Relaxed structures: Cu2Al3 with Sn on 2 of 12 Al sites

The cell and atoms relaxed within their starting symmetry. The learned potential PET-MAD chose the sites of any additives.

The crystal (Al5Cu4Sn), relaxed in r2SCAN:
{"group": "Cm", "cell": {"a": 12.644, "b": 4.152, "c": 7.207, "beta": 124.7}, "sites": [["Al", "2a", 0.008, 0.5, 0.5072], ["Al", "2a", 0.0101, 0, 0.0105], ["Al", "2a", 0.1675, 0, 0.8238], ["Al", "2a", 0.1738, 0.5, 0.3525], ["Al", "2a", 0.3243, 0, 0.6574], ["Cu", "2a", 0.0656, 0.5, 0.8986], ["Cu", "2a", 0.0903, 0, 0.4206], ["Cu", "2a", 0.4173, 0.5, 0.5954], ["Cu", "2a", 0.4229, 0, 0.0792], ["Sn", "2a", 0.3201, 0.5, 0.1547]]}
